Relaxed point defects in Ga2Ge2O7 (P21/c)

Each is one defect in a periodic cell, named by the atoms that it adds and removes. Nearby atoms may have rearranged, and its site needn't be the most stable one. Unless it was free, the lattice is the bulk crystal's, which may come from another functional.

Ge in place of one O atom (Ga16Ge17O55, charge -1, atomic moments summing to 0.6 μB), loosely relaxed in r2SCAN:
88
Lattice="-8.6966 0 -5.4502 2.5443 0 -10.8723 1.2722 -9.6891 -5.4362" pbc="T T T"
O -4.799 -7.528 -19.968
O -5.271 -4.799 -18.817
O -4.272 -9.646 -18.35
Ga -4.031 -7.851 -18.151
O -5.473 -6.984 -17.228
O -2.379 -4.854 -16.989
O -1.308 -9.562 -16.502
O 1.759 -7.735 -16.326
O -3.26 -7.583 -16.301
O -4.112 -2.131 -16.275
O -5.948 -0.073 -16.074
O -4.788 -4.773 -15.68
Ga -4.651 -6.581 -15.456
Ga 0.429 -6.618 -15.486
Ge 2.846 -8.729 -15.303
Ge -2.163 -8.611 -15.334
O -5.865 -7.804 -14.643
O -0.994 -7.525 -14.569
Ge -5.822 -3.873 -14.598
Ge -0.799 -3.825 -14.609
Ga -3.336 -1.862 -14.45
O -3.116 -0.052 -14.343
O -3.126 -9.509 -14.204
O -2 -4.895 -13.948
O 1.199 -6.919 -13.649
O -4.753 -2.855 -13.585
O -3.985 -6.734 -13.53
O 0.154 -2.743 -13.538
Ga -5.229 -8.034 -12.804
Ga -0.207 -7.889 -12.749
Ge -2.727 -5.808 -12.661
Ge 2.208 -5.811 -12.656
O -2.608 -2.142 -12.645
O -6.778 -7.3 -11.96
O -1.608 -6.922 -11.872
Ge -1.511 -0.991 -11.86
Ge -6.525 -0.945 -11.883
O 1.043 -4.865 -11.782
Ga 0.927 -3.048 -11.699
Ga -4.051 -2.999 -11.648
O -3.245 -4.71 -11.433
O -4.474 -7.863 -10.968
Ge -5.837 -4.665 -10.988
O 0.473 -7.598 -10.868
O -0.45 -2.013 -10.828
O -5.34 -1.683 -10.786
O -2.058 -9.58 -10.668
Ga -5.838 -6.82 -10.069
Ga -0.925 -6.599 -10.005
Ge -3.364 -8.747 -9.885
Ge 1.506 -8.702 -9.93
O -0.934 -4.773 -9.93
O 1.709 -2.772 -9.913
O -3.19 -2.533 -9.902
Ge -7.036 -3.797 -9.171
Ge -2.133 -3.779 -9.161
O -2.406 -7.475 -9.085
Ga 0.327 -1.835 -8.958
Ga -4.649 -1.641 -8.934
O 0.532 -0.025 -8.886
O 0.57 -9.637 -8.808
O 1.89 -5.198 -8.554
O -3.392 -4.739 -8.414
O -0.155 -6.936 -8.197
O -5.125 -6.972 -8.119
O -1.096 -2.761 -8.075
O -5.996 -2.747 -8.11
O -1.728 0 -7.497
O -6.664 -0.171 -7.444
Ga -1.51 -7.904 -7.325
Ge 0.997 -5.925 -7.217
Ge -4.053 -5.848 -7.245
O 1.213 -2.253 -7.206
O -3.883 -2.009 -7.172
O -2.833 -6.834 -6.425
Ge -7.706 -1.066 -6.384
Ge -2.669 -0.981 -6.416
O -0.135 -4.913 -6.316
Ga -5.252 -3.068 -6.307
Ga -0.26 -3.081 -6.221
O 0.825 -0.097 -5.724
O -1.67 -2.063 -5.421
O -2.155 -4.785 -4.568
O -4.41 -2.654 -4.543
O 0.396 -2.708 -4.393
Ga -0.98 -1.746 -3.525
O -3.009 -0.027 -1.992
O -0.22 -2.093 -1.712

Ge in place of one Ga atom (Ga15Ge17O56, charge +1), loosely relaxed in r2SCAN:
88
Lattice="-8.6966 0 -5.4502 2.5443 0 -10.8723 1.2722 -9.6891 -5.4362" pbc="T T T"
O -4.578 -9.677 -21.408
O -4.85 -7.505 -19.863
O -4.223 -9.61 -18.301
Ge -4.058 -7.859 -18.13
O -5.38 -6.898 -17.298
O -2.562 -4.878 -17.096
O -3.32 -7.665 -16.34
O -5.82 -9.511 -16.116
O -4.829 -4.807 -15.572
Ga 0.381 -6.648 -15.516
Ge -2.185 -8.751 -15.416
Ga -4.667 -6.612 -15.388
Ge 2.825 -8.691 -15.331
O -0.978 -7.712 -14.647
Ge -0.792 -3.866 -14.611
O -6.148 -7.436 -14.489
Ge -5.78 -3.811 -14.511
Ga -3.26 -1.803 -14.494
O 1.735 -9.643 -14.38
O -3.006 -0.01 -14.272
O -1.921 -5.001 -13.914
O -3.889 -6.941 -13.594
O 1.084 -6.865 -13.641
O -4.697 -2.706 -13.604
O 0.282 -2.902 -13.55
O -6.507 -4.8 -13.275
O -5.583 -9.66 -12.933
Ga -0.267 -7.955 -12.801
Ga -5.31 -7.871 -12.707
Ge -2.787 -5.858 -12.676
O -2.417 -2.25 -12.734
Ge 2.12 -5.811 -12.645
O -1.634 -6.956 -11.887
Ge -1.45 -1.019 -11.878
O -6.76 -7.033 -11.75
Ga -3.897 -3.033 -11.781
Ge -6.425 -0.983 -11.786
O -3.742 -4.846 -11.653
Ga 0.972 -3.075 -11.654
O 1.153 -4.9 -11.535
O -2.761 -0.052 -11.23
O 0.545 -7.651 -10.958
O -5.31 -2.05 -10.906
O -4.54 -7.638 -10.845
O -0.416 -2.026 -10.809
Ga -0.846 -6.624 -10.099
O -1.045 -4.812 -10.144
Ge -3.406 -8.715 -9.967
Ga -5.94 -6.673 -9.996
O -6.05 -4.863 -10.037
O -3.123 -2.688 -9.978
Ge 1.562 -8.665 -9.879
O 1.713 -2.769 -9.841
O -2.19 -7.682 -9.198
Ge -2.1 -3.874 -9.136
Ge -7.074 -3.81 -9.127
O 0.453 -9.661 -9.005
Ga -4.561 -1.837 -9.038
Ga 0.315 -1.781 -8.958
O -4.368 -0.029 -8.875
O -3.277 -4.991 -8.469
O -0.136 -6.8 -8.199
O -5.993 -2.768 -8.151
O -5.218 -6.979 -8.076
O -1.022 -2.879 -8.093
Ga -1.483 -7.907 -7.373
O -3.723 -2.264 -7.279
O -1.623 -0.089 -7.334
Ge -4.066 -5.859 -7.191
Ge 0.942 -5.82 -7.152
O 1.077 -1.998 -7.146
O -2.912 -6.981 -6.456
Ge -2.737 -1.054 -6.412
Ge -7.697 -0.977 -6.364
Ga -5.205 -3.05 -6.328
Ga -0.283 -3.036 -6.229
O -0.052 -4.84 -6.122
O -4.009 -0.03 -5.788
O -0.738 -7.644 -5.489
O -6.582 -2.043 -5.46
O -1.698 -2.068 -5.354
O -2.361 -4.84 -4.803
O -4.383 -2.689 -4.562
O 0.564 -2.62 -4.483
Ga -0.903 -1.802 -3.507
O 0.424 -4.647 -2.734
O -2.858 -0.041 -1.878
O -0.222 -2.015 -1.67

Ge in place of one Ga atom (Ga15Ge17O56, charge -1), loosely relaxed in r2SCAN:
88
Lattice="-8.6966 0 -5.4502 2.5443 0 -10.8723 1.2722 -9.6891 -5.4362" pbc="T T T"
O -4.606 -7.578 -20.112
O -1.953 -9.625 -19.75
Ge -3.674 -8.126 -18.375
O -5.384 -7.045 -17.274
O -0.521 -7.018 -17.251
O -2.546 -4.886 -17.122
O -6.128 -9.683 -16.369
O -4.118 -2.008 -16.279
O -3.259 -7.719 -16.079
O -4.808 -4.824 -15.65
Ga -4.65 -6.657 -15.534
Ga 0.324 -6.643 -15.457
Ge 2.838 -8.628 -15.356
O -1.994 -2.751 -15.323
Ge -2.166 -8.704 -15.168
O -6.051 -7.583 -14.557
Ge -5.798 -3.856 -14.611
O -1.007 -7.567 -14.455
Ge -0.85 -3.846 -14.52
O 1.775 -9.621 -14.391
Ga -3.373 -1.778 -14.395
O 1.167 -6.895 -13.607
O -3.935 -6.827 -13.58
O -4.705 -2.905 -13.555
O 0.219 -2.771 -13.57
O -1.855 -4.798 -13.485
O -5.622 -0.189 -13.153
Ga -5.276 -7.937 -12.806
Ga -0.212 -7.886 -12.71
Ge -2.831 -5.893 -12.56
Ge 2.258 -5.881 -12.604
O -2.604 -2.099 -12.602
O -6.656 -6.933 -11.898
Ge -6.439 -1.058 -11.894
O -1.69 -7.016 -11.793
Ge -1.465 -0.995 -11.788
O 1.203 -4.857 -11.66
Ga -3.973 -3.099 -11.676
Ga 1.018 -3.051 -11.738
O -3.805 -4.915 -11.499
O -4.505 -7.715 -11.01
O 0.498 -7.625 -10.878
O -0.373 -2.066 -10.861
O -5.283 -1.943 -10.859
O -2.512 -0.089 -10.746
O -6.211 -4.672 -10.429
Ga -5.815 -6.467 -10.2
O -1.096 -4.836 -10.142
Ga -0.904 -6.649 -10.006
O 1.848 -2.659 -9.959
Ge 1.552 -8.706 -9.919
Ge -3.471 -8.648 -9.907
O -3.252 -2.833 -9.848
Ge -7.084 -3.814 -9.201
O -2.32 -7.565 -9.107
Ge -2.025 -3.844 -9.062
Ga -4.599 -1.806 -8.952
Ga 0.439 -1.754 -9.017
O 0.508 -9.681 -8.937
O -4.751 -6.43 -8.688
O -4.328 -0.03 -8.634
O 1.746 -4.875 -8.36
O -0.185 -6.904 -8.156
O -7.988 -4.915 -8.231
O -5.996 -2.836 -8.164
O -0.983 -2.695 -8.181
O -2.609 -4.747 -7.699
O -6.748 -0.065 -7.489
O -1.768 -9.682 -7.376
Ga -1.601 -7.864 -7.286
Ge -3.98 -5.753 -7.273
O -1.677 -0.017 -7.326
Ge 0.88 -5.829 -7.201
O -3.855 -2.17 -7.153
O 1.168 -2.21 -7.217
Ge -7.745 -1.016 -6.439
Ge -2.75 -1.007 -6.392
Ga -0.302 -3.05 -6.311
O -0.121 -4.856 -6.178
Ga -5.281 -3.076 -6.248
O 1.067 -9.686 -5.633
O -0.815 -7.588 -5.451
O -1.691 -2.084 -5.423
O -3.703 -0.093 -5.277
O -2.388 -4.833 -4.65
O 0.493 -2.671 -4.515
Ga -0.926 -1.804 -3.586
O -0.1 -2.185 -1.817

One interstitial H atom (Ga16Ge16HO56, charge +1), loosely relaxed in r2SCAN:
89
Lattice="-8.6966 0 -5.4502 2.5443 0 -10.8723 1.2722 -9.6891 -5.4362" pbc="T T T"
O -4.709 -7.814 -19.984
Ga -3.995 -7.958 -18.134
O -5.45 -7.065 -17.252
O -2.45 -4.836 -16.953
O 1.708 -7.684 -16.294
O -3.183 -7.577 -16.344
O -4.127 -2.097 -16.281
O -0.832 -9.47 -16.107
O -4.891 -4.852 -15.677
Ga -4.622 -6.643 -15.484
Ge 2.761 -8.789 -15.362
Ga 0.331 -6.628 -15.434
Ge -2.14 -8.628 -15.319
O 0.238 -4.804 -15.347
O -5.985 -7.671 -14.585
O -3.289 -9.637 -14.504
O -1.168 -7.385 -14.477
Ge -5.763 -3.88 -14.534
Ge -0.852 -3.791 -14.467
Ga -3.326 -1.731 -14.477
O 1.151 -6.982 -13.635
O -3.935 -6.799 -13.581
O -4.675 -2.795 -13.61
O -2.075 -4.532 -13.454
O 0.227 -2.698 -13.537
O -6.455 -4.978 -13.355
O -0.605 -9.633 -12.976
Ga -5.28 -7.914 -12.767
Ga -0.313 -7.843 -12.732
Ge 2.226 -5.902 -12.689
Ge -2.901 -5.777 -12.553
O -2.619 -1.876 -12.63
O -5.28 -0.091 -12.612
O -6.744 -7.117 -11.777
O -1.709 -6.847 -11.802
O 1.137 -4.874 -11.83
Ga -3.931 -2.886 -11.76
Ge -6.47 -1.07 -11.819
Ge -1.392 -0.901 -11.807
Ga 1.05 -3.049 -11.74
O -3.908 -4.739 -11.499
O 2.218 -0.211 -11.061
O 0.417 -7.666 -10.868
O -4.42 -7.562 -10.946
O -0.328 -1.998 -10.88
H -5.123 -4.777 -10.752
O -5.439 -2.156 -10.802
O -2.101 -9.562 -10.634
O -6.005 -4.96 -10.203
O -1.036 -4.781 -10.05
Ga -5.917 -6.859 -9.992
Ga -0.936 -6.608 -10.008
O -3.105 -2.556 -9.968
Ge 1.518 -8.72 -9.923
Ge -3.381 -8.63 -9.916
O 1.718 -2.883 -9.892
O -4.584 -9.598 -9.126
O -2.404 -7.409 -9.057
Ge -7.009 -3.866 -9.135
Ge -2.121 -3.792 -9.128
Ga 0.374 -1.852 -8.998
Ga -4.572 -1.767 -8.992
O 0.641 -0.067 -8.765
O -3.422 -4.683 -8.374
O -7.778 -5.163 -8.278
O -0.109 -6.912 -8.201
O -5.921 -2.876 -8.158
O -5.191 -6.893 -8.144
O -1.058 -2.779 -8.097
O -1.818 -9.621 -7.535
Ga -1.543 -7.837 -7.3
O -6.588 -0.045 -7.274
Ge 0.949 -5.897 -7.174
Ge -4.105 -5.806 -7.214
O 1.233 -2.274 -7.236
O -3.885 -1.997 -7.162
O -2.883 -6.798 -6.408
Ge -7.718 -1.055 -6.433
Ge -2.682 -0.954 -6.381
Ga -0.237 -3.082 -6.298
O -0.124 -4.909 -6.233
Ga -5.225 -3.037 -6.249
O 0.953 -0.143 -5.63
O -1.581 -2.012 -5.442
O 0.521 -2.832 -4.491
O -4.414 -2.627 -4.487
Ga -0.877 -1.816 -3.575
O -0.585 -0.029 -3.331
O 0.007 -2.294 -1.834

One interstitial H atom (Ga16Ge16HO56, charge -1), relaxed in r2SCAN:
89
Lattice="-8.6966 0 -5.4502 2.5443 0 -10.8723 1.2722 -9.6891 -5.4362" pbc="T T T"
O -4.684 -7.674 -20.027
O -2.014 -9.659 -19.91
O -5.229 -5.014 -18.928
Ga -3.966 -7.934 -18.198
O -5.431 -7.094 -17.253
O -2.495 -4.865 -16.946
O -3.173 -7.647 -16.357
O 1.695 -7.689 -16.3
O -4.12 -2.091 -16.262
O -0.821 -9.537 -16.088
O -4.892 -4.887 -15.573
Ga -4.587 -6.679 -15.484
Ge 2.841 -8.714 -15.387
Ga 0.312 -6.66 -15.445
Ge -2.13 -8.678 -15.306
O -1.915 -2.712 -15.326
O -5.922 -7.729 -14.609
O -1.154 -7.417 -14.486
Ge -5.83 -3.927 -14.451
Ge -0.777 -3.829 -14.541
Ga -3.359 -1.801 -14.412
O 1.973 -9.662 -14.219
O -3.836 -6.913 -13.633
O 1.14 -6.921 -13.617
O -4.696 -2.868 -13.551
O 0.302 -2.76 -13.594
O -6.683 -5.043 -13.431
O -1.737 -4.723 -13.408
O -0.639 -9.564 -12.945
Ga -5.289 -7.884 -12.76
Ga -0.287 -7.805 -12.695
O -5.32 -0.069 -12.72
Ge -2.8 -5.86 -12.616
Ge 2.235 -5.893 -12.627
O -2.629 -2.008 -12.583
O -6.714 -7.114 -11.825
O -1.686 -6.936 -11.753
Ge -6.404 -1.097 -11.843
Ge -1.425 -0.97 -11.813
O -3.871 -4.912 -11.654
O 1.149 -4.888 -11.732
Ga 1.091 -3.062 -11.749
Ga -3.896 -3.102 -11.625
O 2.252 -0.204 -11.045
O -4.419 -7.609 -10.935
O -0.252 -1.979 -10.935
O 0.463 -7.674 -10.832
O -5.367 -2.141 -10.819
O -2.159 -9.637 -10.574
O -5.997 -4.854 -10.166
Ga -5.874 -6.672 -10.102
O -1.045 -4.797 -10.055
Ge 1.562 -8.755 -9.921
Ge -3.42 -8.652 -9.882
Ga -0.904 -6.61 -9.94
O -3.058 -2.75 -9.901
O 1.771 -2.844 -9.898
Ge -6.998 -3.885 -9.141
Ga 0.429 -1.746 -9.074
O -4.505 -0.045 -9.062
O -2.409 -7.441 -9.042
Ga -4.482 -1.884 -9.007
Ge -1.896 -3.867 -8.836
O -3.388 -4.653 -8.281
O -5.155 -6.888 -8.17
O -5.963 -2.812 -8.153
O -1.134 -2.328 -8.213
O -0.122 -6.99 -8.114
O -1.862 -9.674 -7.539
Ga -1.58 -7.893 -7.302
O -0.757 -4.551 -7.284
O 1.269 -2.269 -7.275
O -6.561 -0.031 -7.261
Ge -4.098 -5.813 -7.203
O -3.883 -2.025 -7.13
Ge 0.741 -5.813 -7.018
O -2.942 -6.888 -6.387
Ga -0.318 -2.95 -6.444
Ge -7.686 -1.044 -6.434
Ge -2.718 -0.92 -6.392
Ga -5.255 -3.056 -6.258
H 0.476 -5.429 -5.563
O 0.998 -0.223 -5.594
O -1.594 -1.954 -5.457
O -2.257 -4.823 -4.623
O 0.44 -2.971 -4.569
Ga -0.828 -1.852 -3.614
O -0.565 -0.065 -3.347
O 0.026 -2.271 -1.839
